Relaxed point defects in Zr12Co15Al32 (R3m)

Each is one defect in a periodic cell, named by the atoms that it adds and removes. Nearby atoms may have rearranged, and its site needn't be the most stable one. Unless it was free, the lattice is the bulk crystal's, which may come from another functional.

One Co vacancy (Al32Co14Zr12, net moment 12.5 μB), relaxed in r2SCAN:
58
Lattice="4.258 7.3751 0 0 -14.7502 0 0 -24.5837 -13.9041" pbc="T T T"
Al 0 -29.5 -12.931
Al 0 -36.105 -12.771
Al 1.462 -33.573 -12.771
Al 2.796 -26.198 -12.771
Zr 2.473 -30.928 -12.351
Zr 0 -26.644 -12.351
Zr 1.785 -23.553 -12.351
Al 0 -31.857 -11.229
Al 2.041 -28.322 -11.229
Al 2.217 -20.947 -11.229
Co 0 -29.5 -10.439
Co 2.085 -25.788 -10.442
Co 0 -22.176 -10.442
Al 0 -19.667 -10.439
Co 2.173 -18.412 -10.442
Co 0 -24.584 -10.222
Al 0 -27.162 -9.53
Al 2.233 -23.294 -9.53
Al 2.025 -15.919 -9.53
Zr 1.661 -20.626 -8.313
Zr 0 -17.749 -8.313
Zr 2.597 -13.251 -8.313
Al 1.399 -25.392 -8.122
Al 0 -22.968 -8.122
Al 2.859 -18.017 -8.122
Al 0 -14.75 -7.963
Co 2.147 -15.99 -6.925
Co 0 -12.271 -6.925
Co 2.111 -8.615 -6.925
Al 0 -24.584 -5.968
Al 0 -16.384 -5.82
Al 1.415 -13.933 -5.82
Al 2.843 -6.558 -5.82
Zr 0 -21.566 -5.63
Zr 1.645 -18.717 -5.63
Zr 2.613 -11.342 -5.63
Al 2.235 -16.04 -4.367
Al 0 -12.17 -4.367
Al 2.023 -8.665 -4.367
Al 0 -19.667 -3.495
Co 0 -17.217 -3.491
Al 0 -14.75 -3.453
Co 2.136 -13.517 -3.491
Co 2.122 -6.142 -3.491
Al 2.065 -11.026 -2.682
Al 0 -7.449 -2.682
Al 2.193 -3.651 -2.682
Zr 0 -12.655 -1.501
Zr 2.444 -8.423 -1.501
Zr 1.814 -1.048 -1.501
Al 1.478 -5.77 -1.113
Al 0 -3.21 -1.113
Al 2.78 1.605 -1.113
Al 0 -9.833 -0.966
Al 0 -14.75 -0.016
Co 2.108 -11.05 -0.048
Co 0 -7.399 -0.048
Co 2.15 -3.675 -0.048
